Relaxed surfaces of Ir2Si (Fm-3m)

Miller indices refer to the conventional cell with roughly a = 5.6 Å. A slab's termination, or an adsorbate's site, needn't be the most stable one. Unless it was free, the lattice is the bulk crystal's, which may come from another functional.

A (110) slab (16 Ir and 8 Si atoms), relaxed in r2SCAN:
24
Lattice="3.9667 0 0 0 5.6098 0 0 0 28.2035" pbc="T T F"
Si 0 0 7.213
Ir 1.983 1.479 7.182
Ir 1.983 4.131 7.182
Ir 0 1.406 9.159
Si 1.983 2.805 9.19
Ir 0 4.204 9.159
Si 0 0 11.129
Ir 1.983 1.396 11.128
Ir 1.983 4.214 11.128
Ir 0 1.405 13.106
Si 1.983 2.805 13.111
Ir 0 4.205 13.106
Si 0 0 15.092
Ir 1.983 1.4 15.098
Ir 1.983 4.209 15.098
Ir 0 1.409 17.076
Si 1.983 2.805 17.075
Ir 0 4.2 17.076
Si 0 0 19.013
Ir 1.983 1.399 19.045
Ir 1.983 4.211 19.045
Ir 0 1.326 21.022
Si 1.983 2.805 20.99
Ir 0 4.284 21.022

A (210) slab (40 Ir and 20 Si atoms), relaxed in r2SCAN:
60
Lattice="6.8706 0 0 -2.2902 10.242 0 0 0 26.8639" pbc="T T F"
Si -0.091 3.111 7.847
Si 2.199 8.232 7.847
Ir 2.051 2.151 7.981
Ir 4.341 7.272 7.981
Ir 3.374 0.019 8.447
Ir 4.522 2.591 8.449
Ir 5.664 5.14 8.447
Ir -0.058 7.712 8.449
Si 3.423 4.614 9.066
Si -1.157 9.735 9.066
Ir 0.001 1.518 9.639
Ir 1.158 4.106 9.638
Ir 2.291 6.639 9.639
Ir 3.449 9.227 9.638
Si 4.568 1.03 10.309
Si -0.012 6.151 10.309
Ir 2.278 0.517 10.949
Ir 3.424 3.08 10.95
Ir 4.568 5.638 10.949
Ir -1.157 8.201 10.95
Si 1.133 2.566 11.562
Si 3.423 7.687 11.562
Ir 5.721 2.05 12.173
Ir -0.003 4.612 12.172
Ir 1.141 7.171 12.173
Ir 2.287 9.733 12.172
Si 4.578 4.098 12.812
Si -0.002 9.219 12.812
Ir 1.144 1.022 13.431
Ir 2.291 3.587 13.433
Ir 3.434 6.143 13.431
Ir 4.581 8.708 13.433
Si 5.727 0.51 14.052
Si 1.147 5.631 14.052
Ir 4.585 2.559 14.69
Ir -1.142 5.118 14.692
Ir 0.004 7.68 14.69
Ir 1.148 10.239 14.692
Si 2.302 2.043 15.302
Si 4.592 7.164 15.302
Ir 0.012 1.529 15.914
Ir 1.158 4.092 15.915
Ir 2.302 6.65 15.914
Ir 3.448 9.213 15.915
Si 5.738 3.579 16.554
Si 1.157 8.7 16.554
Ir 2.277 0.503 17.226
Ir 3.434 3.091 17.225
Ir 4.567 5.624 17.226
Ir -1.146 8.212 17.225
Si 2.302 5.116 17.797
Si -2.278 10.237 17.797
Ir 5.783 2.017 18.415
Ir 0.061 4.59 18.416
Ir 1.203 7.138 18.415
Ir 2.351 9.711 18.416
Ir 1.384 2.458 18.883
Ir 3.674 7.579 18.883
Si 3.527 1.498 19.017
Si -1.054 6.619 19.017

A (100) slab (24 Ir and 12 Si atoms), relaxed in r2SCAN with the first 12 atoms held:
36
Lattice="5.6098 0 0 0 5.6098 0 0 0 29.7469" pbc="T T F"
Ir 1.402 1.402 12.77
Ir 4.207 1.402 12.77
Ir 1.402 4.207 12.77
Ir 4.207 4.207 12.77
Si 0 0 14.172
Si 2.805 2.805 14.172
Ir 1.402 1.402 15.575
Ir 4.207 1.402 15.575
Ir 1.402 4.207 15.575
Ir 4.207 4.207 15.575
Si 2.805 0 16.977
Si 0 2.805 16.977
Ir 3.833 1.028 7.284
Ir 1.028 1.776 7.284
Ir 4.581 3.833 7.284
Ir 1.776 4.581 7.284
Si 0 0 8.58
Si 2.805 2.805 8.58
Ir 1.387 1.418 9.97
Ir 4.192 1.387 9.97
Ir 1.418 4.223 9.97
Ir 4.223 4.192 9.97
Si 2.805 0 11.372
Si 0 2.805 11.372
Ir 1.403 1.402 18.361
Ir 4.208 1.403 18.361
Ir 1.402 4.207 18.361
Ir 4.207 4.208 18.361
Si 0 0 19.776
Si 2.805 2.805 19.776
Ir 1.403 1.402 21.173
Ir 4.208 1.403 21.173
Ir 1.402 4.207 21.173
Ir 4.207 4.208 21.173
Si 2.805 0 22.379
Si 0 2.805 22.379

A (111) slab (10 Ir and 5 Si atoms), relaxed in r2SCAN:
15
Lattice="3.9667 0 0 -1.9834 3.4353 0 0 0 28.8946" pbc="T T F"
Ir 1.983 1.145 7.241
Si 0 0 7.999
Ir 0 2.29 8.805
Ir 0 0 10.425
Si 0 2.29 11.209
Ir 1.983 1.145 12.015
Ir 0 2.29 13.639
Si 1.983 1.145 14.447
Ir 0 0 15.255
Ir 1.983 1.145 16.879
Si 0 0 17.686
Ir 0 2.29 18.47
Ir 0 0 20.09
Si 0 2.29 20.896
Ir 1.983 1.145 21.654

A (311) slab (36 Ir and 18 Si atoms), relaxed in r2SCAN with the first 26 atoms held:
54
Lattice="6.8706 0 0 2.2902 7.5957 0 0 0 29.5427" pbc="T T F"
Ir 4.58 0.691 11.389
Ir 5.725 4.488 11.389
Ir 6.871 2.072 12.234
Ir 8.016 5.869 12.234
Si 4.58 2.762 12.657
Si 5.725 6.56 12.657
Ir 2.29 3.453 13.08
Ir 3.435 7.25 13.08
Ir 3.435 1.036 13.926
Ir 4.58 4.834 13.926
Si 1.145 1.726 14.349
Si 2.29 5.524 14.349
Ir 5.725 2.417 14.771
Ir 6.871 6.215 14.771
Ir 0 0 15.617
Ir 1.145 3.798 15.617
Si 4.58 0.691 16.04
Si 5.725 4.488 16.04
Ir 2.29 1.381 16.463
Ir 3.435 5.179 16.463
Ir 4.58 2.762 17.308
Ir 5.725 6.56 17.308
Si 2.29 3.453 17.731
Si 3.435 7.25 17.731
Ir 5.725 0.345 18.154
Ir 6.871 4.143 18.154
Ir 3.46 5.207 7.361
Si 6.624 2.149 7.741
Si 7.98 5.899 7.683
Ir 4.423 2.884 8.017
Ir 5.611 6.512 7.993
Ir 5.644 0.36 8.802
Ir 6.825 4.185 8.816
Si 3.409 1.029 9.233
Si 4.544 4.857 9.4
Ir 1.135 1.741 9.602
Ir 2.248 5.539 9.739
Ir 3.406 3.082 10.562
Ir 4.56 6.952 10.552
Si 6.867 0.027 10.94
Si 8.005 3.781 10.951
Ir 2.299 5.518 18.963
Ir 1.14 1.729 19.062
Si 5.73 2.422 19.441
Si 6.856 6.214 19.372
Ir 3.43 3.126 19.933
Ir 4.57 6.918 19.882
Ir 4.708 0.632 20.695
Ir 5.738 4.503 20.675
Si 2.528 1.33 21.129
Si 3.421 5.227 21.057
Ir 7.813 3.168 21.285
Ir 0.315 0.531 21.364
Ir 8.059 5.827 21.425

A (331) slab (20 Ir and 10 Si atoms), relaxed in r2SCAN:
30
Lattice="3.9667 0 0 1.9834 8.6453 0 0 0 26.5462" pbc="T T F"
Ir 1.984 1.237 7.246
Si 1.983 8.593 7.584
Ir 3.966 7.147 7.915
Ir 3.967 4.625 8.431
Si 1.983 3.168 8.718
Ir 3.966 1.847 9.089
Ir 1.983 7.712 9.797
Si 3.966 6.342 10.153
Ir 1.983 4.975 10.358
Ir 1.983 2.268 11.001
Si 3.966 0.921 11.341
Ir 3.966 8.201 11.676
Ir 3.967 5.433 12.336
Si 1.983 4.088 12.614
Ir 3.966 2.719 12.942
Ir 3.967 0.011 13.604
Si 3.967 7.287 13.932
Ir 1.983 5.943 14.21
Ir 1.984 3.175 14.87
Si 3.967 1.809 15.205
Ir 1.984 0.462 15.546
Ir 3.967 6.4 16.188
Si 1.984 5.033 16.394
Ir 3.967 3.663 16.75
Ir 3.967 0.884 17.457
Si 3.967 8.207 17.828
Ir 1.983 6.751 18.115
Ir 1.984 4.228 18.631
Si 3.967 2.782 18.962
Ir 1.983 1.493 19.3

A (100) slab (48 Ir and 24 Si atoms), relaxed in r2SCAN:
72
Lattice="5.6098 0 0 0 11.2196 0 0 0 31.1493" pbc="T T F"
Si 5.02 5.607 7.836
Si 0.573 11.217 7.836
Ir 4.472 1.38 8.586
Ir 1.867 1.737 8.565
Ir 3.725 3.868 8.564
Ir 1.122 4.227 8.587
Ir 1.12 6.989 8.586
Ir 3.725 7.347 8.565
Ir 1.867 9.478 8.564
Ir 4.47 9.836 8.587
Si 2.644 5.608 9.94
Si 2.948 11.218 9.94
Si 5.603 2.802 10.057
Si 5.599 8.412 10.057
Ir 1.463 1.382 11.322
Ir 4.133 4.224 11.32
Ir 4.129 6.991 11.322
Ir 1.459 9.834 11.32
Ir 4.254 1.398 11.395
Ir 1.341 4.209 11.395
Ir 1.338 7.007 11.395
Ir 4.252 9.818 11.395
Si 2.8 2.803 12.752
Si 5.547 5.608 12.752
Si 2.792 8.413 12.752
Si 0.045 11.218 12.752
Ir 1.404 1.408 14.143
Ir 4.212 1.394 14.148
Ir 1.384 4.207 14.147
Ir 4.191 4.202 14.143
Ir 1.38 7.004 14.148
Ir 4.188 7.017 14.143
Ir 1.401 9.812 14.143
Ir 4.208 9.817 14.147
Si 2.794 5.608 15.547
Si 2.798 11.218 15.547
Si 5.599 2.803 15.55
Si 5.603 8.413 15.55
Ir 4.185 1.407 16.949
Ir 4.189 4.204 16.95
Ir 1.407 7.017 16.949
Ir 1.403 9.814 16.95
Ir 1.383 1.393 16.954
Ir 1.386 4.209 16.954
Ir 4.209 7.003 16.954
Ir 4.206 9.818 16.954
Si 2.742 2.803 18.346
Si 5.605 5.607 18.345
Si 2.85 8.412 18.346
Si 5.597 11.217 18.345
Ir 4.143 1.403 19.702
Ir 4.145 4.202 19.702
Ir 1.449 7.013 19.702
Ir 1.447 9.812 19.702
Ir 1.324 1.419 19.775
Ir 1.328 4.187 19.777
Ir 4.268 7.029 19.775
Ir 4.264 9.797 19.777
Si 2.794 -0.001 21.04
Si 2.798 5.609 21.04
Si 5.449 2.803 21.157
Si 0.143 8.412 21.157
Ir 0.92 1.064 22.532
Ir 3.925 1.421 22.511
Ir 3.927 4.184 22.51
Ir 0.92 4.543 22.533
Ir 4.672 6.674 22.532
Ir 1.667 7.031 22.511
Ir 1.666 9.794 22.51
Ir 4.672 10.153 22.533
Si 2.215 2.804 23.261
Si 3.377 8.413 23.261
